Relaxed structures: In0.9375Ga0.0625As/In0.8125Al0.1875As0.3125P0.6875 on InP(001)

Each layer is strained to the substrate's lattice, and an alloy is one quasirandom cell.

A superlattice of the two layers (Al4As33GaIn43P15), relaxed in r2SCAN:
96
Lattice="8.3226 0 0 0 8.3226 0 0 0 36.2688" pbc="T T T"
In 4.159 0.051 0.814
In 4.149 4.11 0.827
In 0.022 4.155 0.828
In 0.01 0.007 0.855
As 2.096 0.025 2.414
As 6.234 0.014 2.39
As 2.086 4.136 2.42
As 6.245 4.147 2.375
In 2.093 6.244 3.95
In 6.234 6.238 3.931
In 2.08 2.078 4.026
In 6.247 2.085 3.968
As 4.17 6.242 5.516
As 8.317 6.243 5.497
As 4.19 2.081 5.568
As 8.297 2.079 5.572
In 4.19 4.184 7.109
In 8.295 4.191 7.102
In 4.191 8.299 7.112
In 8.294 8.293 7.106
As 2.079 4.163 8.624
As 2.078 8.321 8.631
As 6.244 4.263 8.726
As 6.245 8.221 8.731
In 2.076 2.084 10.186
In 6.244 2.083 10.185
In 2.077 6.238 10.187
Ga 6.243 6.24 10.189
As 4.26 6.24 11.64
As 4.161 2.082 11.739
As 8.32 2.092 11.75
As 8.221 6.23 11.65
In 4.186 4.189 13.261
In 8.291 4.189 13.293
In 4.18 8.294 13.256
In 8.299 8.295 13.251
As 2.093 4.189 14.815
As 2.075 8.294 14.793
As 6.242 8.315 14.842
As 6.221 4.17 14.885
In 2.092 2.073 16.347
In 6.219 2.061 16.417
In 2.087 6.249 16.407
In 6.224 6.262 16.439
As 0.016 2.096 17.923
As 4.133 1.983 17.982
As 0.006 6.226 17.971
As 4.142 6.34 18.011
Al 4.11 0.008 19.432
In 0.043 0.018 19.487
In 0.002 4.141 19.539
In 4.152 4.153 19.45
P 2.213 0.014 20.855
As 6.11 0.016 20.857
P 6.2 4.144 20.949
P 2.116 4.148 20.959
In 2.188 2.053 22.401
In 6.129 2.099 22.449
In 6.163 6.222 22.4
In 2.159 6.27 22.355
As 0.011 2.068 23.829
As 0.013 6.256 23.822
P 4.141 2.075 24.059
As 4.143 6.245 24.061
Al 4.111 4.113 25.342
Al 4.156 0.046 25.368
In 8.319 0 25.386
In 0.051 4.163 25.364
P 2.189 0.007 26.711
P 6.127 0.008 26.712
P 2.205 4.154 26.745
As 6.126 4.155 26.742
In 2.141 2.066 28.207
In 2.149 6.256 28.195
In 6.179 6.301 28.243
In 6.186 2.024 28.255
P 0.017 2.08 29.605
P 0.017 6.242 29.6
P 4.145 1.98 29.779
P 4.145 6.344 29.777
In 0.056 0.003 31.067
Al 4.111 0 31.101
In 0.003 4.157 31.079
In 4.163 4.163 31.129
P 2.184 0.007 32.49
As 6.151 0.006 32.473
P 2.073 4.155 32.563
P 6.255 4.155 32.564
In 2.138 2.065 34.012
In 6.197 2.097 34.05
In 6.233 6.226 34.025
In 2.105 6.26 33.983
As 0.017 2.067 35.537
P 4.155 2.087 35.56
As 4.153 6.236 35.586
As 0.021 6.256 35.55
